Relaxed structures from a DFT study of these cases:
- rutile TiO2 with 4 Ga for Ti and 4 Ta for Ti in 8 formula units; lowest arrangement found, stress-free
- anatase TiO2 with 4 Ga for Ti and 4 Ta for Ti in 8 formula units; lowest arrangement found, stress-free
- α-PbO2-type TiO2 with 4 Ga for Ti and 4 Ta for Ti in 8 formula units; lowest arrangement found, stress-free

They can include metastable forms, forms that only their symmetry keeps from distorting, and reference structures, such as a clean host or a free molecule. Many lattices were held, and may come from another functional. Learned potentials proposed many of the starting structures, and made any amorphous part.

A crystal, started in the rutile structure (GaTaO4), relaxed in PBEsol with the lattice free:
{"group": "P-42_1m", "cell": {"a": 4.64, "c": 6.064}, "sites": [["Ga", "2c", 0, 0.5, 0.6268], ["O", "4e", 0.1961, 0.6961, 0.8797], ["O", "4e", 0.2012, 0.7012, 0.3718], ["Ta", "2c", 0, 0.5, 0.1405]]}

A crystal, started in the rutile structure (GaTaO4), relaxed in r2SCAN+rVV10 with the lattice free:
{"group": "P-42_1m", "cell": {"a": 4.625, "c": 6.06}, "sites": [["Ga", "2c", 0, 0.5, 0.6266], ["O", "4e", 0.196, 0.696, 0.8791], ["O", "4e", 0.2011, 0.7011, 0.3728], ["Ta", "2c", 0, 0.5, 0.1411]]}

A crystal, started in the rutile structure (GaTaO4), relaxed in LDA with the lattice free:
{"group": "P-42_1m", "cell": {"a": 4.601, "c": 6.022}, "sites": [["Ga", "2c", 0, 0.5, 0.6263], ["O", "4e", 0.1957, 0.6957, 0.8789], ["O", "4e", 0.2022, 0.7022, 0.3726], ["Ta", "2c", 0, 0.5, 0.1408]]}

A crystal, started in the columbite structure (GaTaO4), relaxed in PBEsol with the lattice free:
{"group": "P2/c", "cell": {"a": 4.6, "b": 5.58, "c": 4.972, "beta": 90.49}, "sites": [["Ga", "2e", 0, 0.3387, 0.25], ["O", "4g", 0.2294, 0.386, 0.9203], ["O", "4g", 0.2721, 0.113, 0.4194], ["Ta", "2f", 0.5, 0.1782, 0.75]]}

A crystal, started in the columbite structure (GaTaO4), loosely relaxed in r2SCAN+rVV10 with the lattice free:
{"group": "P2/c", "cell": {"a": 4.587, "b": 5.565, "c": 4.963, "beta": 90.59}, "sites": [["Ga", "2e", 0, 0.3381, 0.25], ["O", "4g", 0.2295, 0.387, 0.921], ["O", "4g", 0.2712, 0.1129, 0.4194], ["Ta", "2f", 0.5, 0.1797, 0.75]]}

A crystal, started in the columbite structure (GaTaO4), loosely relaxed in LDA with the lattice free:
{"group": "P2/c", "cell": {"a": 4.567, "b": 5.528, "c": 4.934, "beta": 90.72}, "sites": [["Ga", "2e", 0, 0.3384, 0.25], ["O", "4g", 0.2289, 0.3872, 0.9217], ["O", "4g", 0.2711, 0.1125, 0.4183], ["Ta", "2f", 0.5, 0.1794, 0.75]]}
